Relaxed structures from a DFT study of these cases:
- B in place of one Ir atom in the top plane of the Ir(100) surface
- B in place of one Ir atom 1.8 Å below the Ir(100) surface
- B in place of one Ir atom 3.8 Å below the Ir(100) surface

They can include metastable forms, forms that only their symmetry keeps from distorting, and reference structures, such as a clean host or a free molecule. Many lattices were held, and may come from another functional. Learned potentials proposed many of the starting structures, and made any amorphous part.

A slab (1 B and 47 Ir atoms), relaxed in rev-vdW-DF2 with the first 16 atoms held:
48
Lattice="7.7231 0 0 0 7.7231 0 0 0 23.2" pbc="T T F"
Ir 1.931 0 5.5
Ir 5.792 0 5.5
Ir 0 1.931 5.5
Ir 3.862 1.931 5.5
Ir 1.931 3.862 5.5
Ir 5.792 3.862 5.5
Ir 0 5.792 5.5
Ir 3.862 5.792 5.5
Ir 0 0 7.431
Ir 3.862 0 7.431
Ir 1.931 1.931 7.431
Ir 5.792 1.931 7.431
Ir 0 3.862 7.431
Ir 3.862 3.862 7.431
Ir 1.931 5.792 7.431
Ir 5.792 5.792 7.431
Ir 5.792 3.863 9.348
Ir 5.792 7.721 9.347
Ir 3.87 1.929 9.359
Ir 7.715 1.929 9.359
Ir 1.931 3.871 9.36
Ir 3.866 5.795 9.351
Ir 7.719 5.795 9.351
Ir 1.931 7.719 9.36
Ir 0 0.002 11.29
Ir 3.862 0.002 11.29
Ir 1.931 1.931 11.305
Ir 5.792 1.934 11.278
Ir 0.017 3.866 11.297
Ir 3.845 3.867 11.298
Ir 1.931 5.8 11.294
Ir 5.792 5.79 11.289
Ir 1.931 0.033 13.236
Ir 5.793 0.021 13.205
Ir 0.018 1.919 13.24
Ir 3.845 1.92 13.24
Ir 1.931 3.829 13.223
Ir 5.793 3.857 13.173
Ir 0.003 5.794 13.212
Ir 3.858 5.794 13.212
Ir 5.793 1.931 15.035
Ir 5.792 5.797 15.04
Ir 3.896 7.701 15.031
Ir 7.689 7.701 15.032
Ir 3.93 3.853 15.106
Ir 7.655 3.852 15.107
Ir 1.93 5.917 15.125
B 1.931 3.84 15.481

A slab (1 B and 47 Ir atoms), relaxed in rev-vdW-DF2 with the first 16 atoms held:
48
Lattice="7.7231 0 0 0 7.7231 0 0 0 23.2" pbc="T T F"
Ir 1.931 0 5.5
Ir 5.792 0 5.5
Ir 0 1.931 5.5
Ir 3.862 1.931 5.5
Ir 1.931 3.862 5.5
Ir 5.792 3.862 5.5
Ir 0 5.792 5.5
Ir 3.862 5.792 5.5
Ir 0 0 7.431
Ir 3.862 0 7.431
Ir 1.931 1.931 7.431
Ir 5.792 1.931 7.431
Ir 0 3.862 7.431
Ir 3.862 3.862 7.431
Ir 1.931 5.792 7.431
Ir 5.792 5.792 7.431
Ir 5.792 0 9.344
Ir 0 1.931 9.345
Ir 3.862 1.93 9.345
Ir 0 5.793 9.345
Ir 3.862 5.793 9.345
Ir 1.931 0 9.356
Ir 1.931 3.862 9.368
Ir 5.792 3.862 9.357
Ir 3.865 0 11.275
Ir 7.719 0 11.275
Ir 5.792 1.928 11.274
Ir 1.931 1.957 11.302
Ir 0.026 3.862 11.302
Ir 3.836 3.862 11.302
Ir 1.931 5.766 11.302
Ir 5.792 5.796 11.275
Ir 1.931 0 13.167
Ir 5.792 0.001 13.232
Ir 0.016 1.947 13.199
Ir 3.845 1.947 13.198
Ir 5.792 3.862 13.167
Ir 0.016 5.777 13.199
Ir 3.846 5.777 13.199
Ir 3.866 0 15.033
Ir 7.719 0 15.034
Ir 5.792 1.927 15.034
Ir 5.792 5.797 15.034
Ir 1.931 1.866 15.069
Ir 3.926 3.862 15.069
Ir 7.658 3.861 15.07
Ir 1.931 5.856 15.069
B 1.931 3.861 15.516

A slab (1 B and 47 Ir atoms), relaxed in rev-vdW-DF2 with the first 16 atoms held:
48
Lattice="7.7231 0 0 0 7.7231 0 0 0 23.2" pbc="T T F"
Ir 1.931 0 5.5
Ir 5.792 0 5.5
Ir 0 1.931 5.5
Ir 3.862 1.931 5.5
Ir 1.931 3.862 5.5
Ir 5.792 3.862 5.5
Ir 0 5.792 5.5
Ir 3.862 5.792 5.5
Ir 0 0 7.431
Ir 3.862 0 7.431
Ir 1.931 1.931 7.431
Ir 5.792 1.931 7.431
Ir 0 3.862 7.431
Ir 3.862 3.862 7.431
Ir 1.931 5.792 7.431
Ir 5.792 5.792 7.431
Ir 0 1.935 9.345
Ir 3.861 1.963 9.298
Ir 1.927 7.71 9.34
Ir 5.795 7.71 9.34
Ir 1.933 3.882 9.358
Ir 5.79 3.882 9.358
Ir 0 5.793 9.351
Ir 3.861 5.781 9.375
Ir 1.849 1.951 11.289
Ir 5.874 1.951 11.288
B 3.861 2.417 11.318
Ir 0 3.9 11.29
Ir 1.955 5.788 11.287
Ir 5.768 5.787 11.287
Ir 0 7.668 11.289
Ir 3.861 7.697 11.292
Ir 0 1.93 13.237
Ir 1.948 3.879 13.232
Ir 5.774 3.879 13.232
Ir 0 5.795 13.24
Ir 3.861 5.769 13.199
Ir 3.861 1.969 13.333
Ir 1.928 7.717 13.252
Ir 5.794 7.717 13.251
Ir -0.001 3.858 15.045
Ir 0 0.01 15.071
Ir 1.915 1.93 15.085
Ir 5.807 1.93 15.085
Ir 3.861 3.907 15.075
Ir 1.924 5.798 15.07
Ir 5.798 5.798 15.07
Ir 3.861 7.683 15.067

A slab (1 B and 47 Ir atoms), relaxed in rev-vdW-DF2 with the first 16 atoms held:
48
Lattice="7.7231 0 0 0 7.7231 0 0 0 23.2" pbc="T T F"
Ir 1.931 0 5.5
Ir 5.792 0 5.5
Ir 0 1.931 5.5
Ir 3.862 1.931 5.5
Ir 1.931 3.862 5.5
Ir 5.792 3.862 5.5
Ir 0 5.792 5.5
Ir 3.862 5.792 5.5
Ir 0 0 7.431
Ir 3.862 0 7.431
Ir 1.931 1.931 7.431
Ir 5.792 1.931 7.431
Ir 0 3.862 7.431
Ir 3.862 3.862 7.431
Ir 1.931 5.792 7.431
Ir 5.792 5.792 7.431
Ir 1.936 0 9.36
Ir 5.787 0 9.36
Ir 0 1.935 9.36
Ir 3.861 1.889 9.407
Ir 1.889 3.861 9.407
Ir 5.834 3.861 9.407
Ir 0 5.787 9.36
Ir 3.861 5.834 9.407
B 3.861 3.861 10.076
Ir 1.92 1.92 11.327
Ir 5.802 1.92 11.327
Ir 0 3.861 11.329
Ir 1.921 5.801 11.327
Ir 5.802 5.801 11.327
Ir 0 7.722 11.299
Ir 3.861 7.722 11.33
Ir 3.861 1.958 13.228
Ir 1.96 3.86 13.228
Ir 5.763 3.86 13.228
Ir 3.861 5.761 13.228
Ir 0 1.928 13.262
Ir 0 5.791 13.262
Ir 1.93 7.721 13.262
Ir 5.793 7.722 13.262
Ir 0 3.859 15.049
Ir 1.936 1.934 15.083
Ir 5.787 1.934 15.084
Ir 3.861 3.86 15.068
Ir 1.936 5.785 15.084
Ir 5.786 5.785 15.084
Ir 0 7.721 15.087
Ir 3.861 7.721 15.05
